Relaxed point defects in Y2GaAs (Cmcm)

Each is one defect in a periodic cell, named by the atoms that it adds and removes. Nearby atoms may have rearranged, and its site needn't be the most stable one. Unless it was free, the lattice is the bulk crystal's, which may come from another functional.

One interstitial H atom (As8Ga8HY16), relaxed in r2SCAN+rVV10 with the lattice free:
33
Lattice="-8.3568 0.0018 -0.0016 -4.1799 0.0014 -8.1571 -14.6242 -11.3955 -12.2365" pbc="T T T"
H -23.313 -10.685 -17.344
Ga -20.782 -10.569 -17.344
Ga -16.803 -10.572 -17.343
Y -22.961 -9.907 -15.311
Y -18.781 -9.893 -15.257
As -18.797 -7.1 -15.303
As -14.619 -7.113 -15.307
Ga -20.876 -10.588 -13.266
Ga -16.698 -10.59 -13.264
Y -16.707 -7.155 -13.265
Y -12.529 -7.151 -13.264
Y -14.603 -9.894 -11.272
Y -18.783 -9.908 -11.219
As -18.797 -7.112 -11.224
As -14.617 -7.101 -11.226
Y -14.618 -4.237 -11.228
Y -10.436 -4.244 -11.224
Y -16.7 -7.151 -9.187
Y -12.534 -7.135 -9.186
As -12.527 -4.28 -9.186
As -8.348 -4.286 -9.185
Y -12.532 -1.488 -9.205
Y -8.356 -1.492 -9.167
Ga -10.462 -0.828 -7.158
Y -14.614 -4.237 -7.145
Y -10.439 -4.245 -7.146
Ga -6.259 -0.814 -7.142
As -12.526 -4.298 -5.108
As -8.347 -4.293 -5.107
Y -8.342 -1.504 -5.107
Y -4.16 -1.518 -5.107
Ga -10.462 -0.829 -3.058
Ga -6.26 -0.814 -3.073
